Relaxed structures: NiAu3As8

The amount of Pd in NiAu3As8 was varied, by putting it in place of one Au atom in cells of 48 and 24 atoms. In each cell the atoms and the lattice relaxed.

NiAu3As8 (R-3), relaxed in PBEsol:
{"group": "R-3", "cell": {"a": 8.599, "c": 10.487}, "sites": [["As", "6c", 0, 0, 0.3839], ["As", "18f", 0.0134, 0.2426, 0.8788], ["Au", "9e", 0, 0.5, 0], ["Ni", "3a", 0, 0, 0]]}

NiAu3As8 (R-3), relaxed in r2SCAN+rVV10:
{"group": "R-3", "cell": {"a": 8.622, "c": 10.541}, "sites": [["As", "6c", 0, 0, 0.3854], ["As", "18f", 0.015, 0.244, 0.8779], ["Au", "9e", 0, 0.5, 0], ["Ni", "3a", 0, 0, 0]]}

NiAu3As8 (R-3), relaxed in HSE06:
{"group": "R-3", "cell": {"a": 8.627, "c": 10.536}, "sites": [["As", "6c", 0, 0, 0.385], ["As", "18f", 0.0149, 0.2439, 0.8778], ["Au", "9e", 0, 0.5, 0], ["Ni", "3a", 0, 0, 0]]}

Pd substituting for Au in NiAu3As8 (R-3), 8.33% Pd, relaxed in r2SCAN:
{"group": "P-1", "cell": {"a": 10.57, "b": 10.576, "c": 10.576, "alpha": 109.49, "beta": 109.47, "gamma": 109.43}, "sites": [["As", "2i", 0.0127, 0.1396, 0.7567], ["As", "2i", 0.0136, 0.6443, 0.2638], ["As", "2i", 0.1202, 0.5131, 0.5001], ["As", "2i", 0.1202, 0.0134, 0.9999], ["As", "2i", 0.1399, 0.8829, 0.6269], ["As", "2i", 0.1427, 0.3795, 0.1299], ["As", "2i", 0.2443, 0.2439, 0.6114], ["As", "2i", 0.2498, 0.2497, 0.3865], ["As", "2i", 0.25, 0.7494, 0.8849], ["As", "2i", 0.2501, 0.7498, 0.1139], ["As", "2i", 0.3559, 0.1198, 0.8692], ["As", "2i", 0.3565, 0.6201, 0.3699], ["As", "2i", 0.3794, 0.4862, 0.9994], ["As", "2i", 0.3796, 0.9866, 0.4998], ["As", "2i", 0.4863, 0.3569, 0.2363], ["As", "2i", 0.4867, 0.8568, 0.7371], ["Au", "1c", 0, 0.5, 0], ["Au", "1d", 0.5, 0, 0], ["Au", "1h", 0.5, 0.5, 0.5], ["Au", "2i", 0.0004, 0.7506, 0.7493], ["Au", "2i", 0.2494, 0.9997, 0.25], ["Au", "2i", 0.2498, 0.4983, 0.7491], ["Au", "2i", 0.499, 0.2501, 0.7497], ["Ni", "2i", 0.2488, 0.2492, 0.9985], ["Ni", "2i", 0.2494, 0.7504, 0.5001], ["Pd", "1b", 0, 0, 0.5]]}

Pd substituting for Au in NiAu3As8 (R-3), 8.33% Pd, relaxed in PBEsol:
{"group": "P-1", "cell": {"a": 10.48, "b": 10.491, "c": 10.502, "alpha": 109.45, "beta": 109.47, "gamma": 109.42}, "sites": [["As", "2i", 0.0002, 0.878, 0.9859], ["As", "2i", 0.0005, 0.6225, 0.5146], ["As", "2i", 0.1154, 0.2501, 0.7498], ["As", "2i", 0.117, 0.75, 0.2507], ["As", "2i", 0.1278, 0.1414, 0.3774], ["As", "2i", 0.1289, 0.643, 0.8784], ["As", "2i", 0.2353, 0.4854, 0.358], ["As", "2i", 0.2428, 0.9865, 0.8619], ["As", "2i", 0.2639, 0.5141, 0.1422], ["As", "2i", 0.2645, 0.0143, 0.6433], ["As", "2i", 0.3718, 0.3575, 0.6219], ["As", "2i", 0.3755, 0.8615, 0.1187], ["As", "2i", 0.3851, 0.25, 0.2498], ["As", "2i", 0.3869, 0.7561, 0.7565], ["As", "2i", 0.4999, 0.3777, 0.9859], ["As", "2i", 0.5, 0.1221, 0.5139], ["Au", "1b", 0, 0, 0.5], ["Au", "1c", 0, 0.5, 0], ["Au", "1h", 0.5, 0.5, 0.5], ["Au", "2i", 0.2499, 0.2493, 0.9997], ["Au", "2i", 0.2503, 0.5009, 0.7498], ["Au", "2i", 0.2508, 0.9995, 0.2493], ["Au", "2i", 0.251, 0.7502, 0.5019], ["Ni", "2i", 0.0016, 0.7514, 0.7508], ["Ni", "2i", 0.4998, 0.7507, 0.2496], ["Pd", "1d", 0.5, 0, 0]]}

Pd substituting for Au in NiAu3As8 (R-3), 8.33% Pd, relaxed in r2SCAN+rVV10:
{"group": "P-1", "cell": {"a": 10.525, "b": 10.531, "c": 10.531, "alpha": 109.49, "beta": 109.43, "gamma": 109.47}, "sites": [["As", "2i", 0.0134, 0.263, 0.6429], ["As", "2i", 0.0139, 0.7638, 0.1427], ["As", "2i", 0.1208, 0.5002, 0.5135], ["As", "2i", 0.121, 0.0006, 0.0139], ["As", "2i", 0.1432, 0.6297, 0.8795], ["As", "2i", 0.1438, 0.1304, 0.3797], ["As", "2i", 0.2499, 0.8859, 0.7502], ["As", "2i", 0.25, 0.1154, 0.7506], ["As", "2i", 0.2501, 0.6138, 0.2503], ["As", "2i", 0.2557, 0.3883, 0.2561], ["As", "2i", 0.3577, 0.8706, 0.121], ["As", "2i", 0.3603, 0.3735, 0.6175], ["As", "2i", 0.3794, 0.0001, 0.4865], ["As", "2i", 0.3794, 0.4999, 0.9868], ["As", "2i", 0.4863, 0.7362, 0.8561], ["As", "2i", 0.4872, 0.2431, 0.3607], ["Au", "1b", 0, 0, 0.5], ["Au", "1c", 0, 0.5, 0], ["Au", "1d", 0.5, 0, 0], ["Au", "2i", 0.0009, 0.2503, 0.2499], ["Au", "2i", 0.2502, 0.2509, 0.0018], ["Au", "2i", 0.2506, 0.75, 0.5003], ["Au", "2i", 0.4996, 0.2507, 0.7494], ["Ni", "2i", 0.2506, 0.4998, 0.7496], ["Ni", "2i", 0.2513, 0.0015, 0.2508], ["Pd", "1h", 0.5, 0.5, 0.5]]}

Pd substituting for Au in NiAu3As8 (R-3), 16.7% Pd, relaxed in r2SCAN:
24
Lattice="-0.0008 4.9759 7.041 4.2989 2.4862 -7.0402 -4.3048 2.4905 -7.0423" pbc="T T T"
As -0.005 5.03 -10.025
As -0.004 4.976 -7.607
Au -0.003 2.488 -7.041
As 0.915 8.13 -5.751
As 2.264 2.607 -5.748
As -3.217 4.218 -5.702
As -1.125 3.271 -4.814
As 2.083 4.864 -4.783
As -0.927 6.799 -4.811
Au -2.152 1.245 -3.521
Au 2.149 1.243 -3.52
Ni -0.003 4.976 -3.521
As -2.09 5.089 -2.259
As 0.92 3.154 -2.23
As 1.118 6.681 -2.228
As -0.922 1.823 -1.291
As 3.21 5.735 -1.34
As -2.27 7.346 -1.294
Ni 0 0 0
Au -2.153 3.733 -0.001
Au 2.149 3.731 0
As -0.002 4.977 0.566
As -0.002 4.923 2.984
Pd 0 2.488 3.52

Pd substituting for Au in NiAu3As8 (R-3), 16.7% Pd, relaxed in PBEsol:
24
Lattice="-0.0003 4.9425 6.977 4.2649 2.4683 -6.9751 -4.2772 2.4758 -6.98" pbc="T T T"
As -0.009 5 -9.955
As -0.009 4.942 -7.524
Au -0.006 2.472 -6.978
As 2.251 2.576 -5.704
As -3.217 4.193 -5.66
As 0.912 8.088 -5.709
As -1.106 3.25 -4.762
As -0.935 6.74 -4.757
As 2.062 4.847 -4.727
Au -2.139 1.238 -3.49
Au 2.132 1.234 -3.488
Ni -0.006 4.943 -3.489
As -2.074 5.04 -2.252
As 0.922 3.147 -2.221
As 1.094 6.637 -2.216
As -0.925 1.798 -1.269
As 3.204 5.693 -1.318
As -2.263 7.311 -1.274
Ni 0 0 0
Au -2.139 3.709 -0.002
Au 2.132 3.705 0.001
As -0.004 4.944 0.546
As -0.004 4.886 2.977
Pd 0 2.471 3.489

Pd substituting for Au in NiAu3As8 (R-3), 16.7% Pd, relaxed in r2SCAN+rVV10:
24
Lattice="-0.0007 4.9558 7.0105 4.281 2.4758 -7.0095 -4.2877 2.4804 -7.012" pbc="T T T"
As -0.005 5.009 -9.985
As -0.005 4.955 -7.571
Au -0.003 2.478 -7.011
As 2.255 2.592 -5.725
As -3.207 4.202 -5.679
As 0.914 8.099 -5.727
As -1.117 3.257 -4.792
As 2.073 4.848 -4.76
As -0.926 6.769 -4.789
Au -2.144 1.24 -3.506
Au 2.141 1.238 -3.505
Ni -0.004 4.956 -3.505
As -2.08 5.064 -2.251
As 0.919 3.143 -2.222
As 1.11 6.655 -2.219
As -0.921 1.813 -1.284
As 3.2 5.711 -1.331
As -2.262 7.32 -1.286
Ni 0 0 0
Au -2.144 3.718 -0.001
Au 2.14 3.716 0.001
As -0.002 4.957 0.56
As -0.002 4.903 2.974
Pd 0 2.478 3.505

Pd substituting for Au in NiAu3As8 (R-3), 16.7% Pd, relaxed in HSE06:
24
Lattice="-0.0011 4.9599 7.0067 4.277 2.4734 -7.0028 -4.2897 2.482 -7.0075" pbc="T T T"
As -0.009 5.011 -9.983
As -0.01 4.956 -7.563
Au -0.006 2.478 -7.005
As 2.251 2.592 -5.718
As -3.214 4.205 -5.673
As 0.909 8.101 -5.721
As -1.121 3.258 -4.788
As 2.072 4.849 -4.754
As -0.934 6.77 -4.783
Au -2.145 1.241 -3.504
Au 2.138 1.237 -3.501
Ni -0.007 4.958 -3.502
As 0.92 3.145 -2.22
As -2.086 5.066 -2.25
As 1.107 6.658 -2.216
As -0.923 1.814 -1.283
As 3.2 5.71 -1.331
As -2.265 7.324 -1.285
Ni 0 0 0
Au -2.145 3.721 0
Au 2.138 3.717 0.002
As -0.004 4.959 0.559
As -0.004 4.904 2.979
Pd -0.001 2.48 3.503
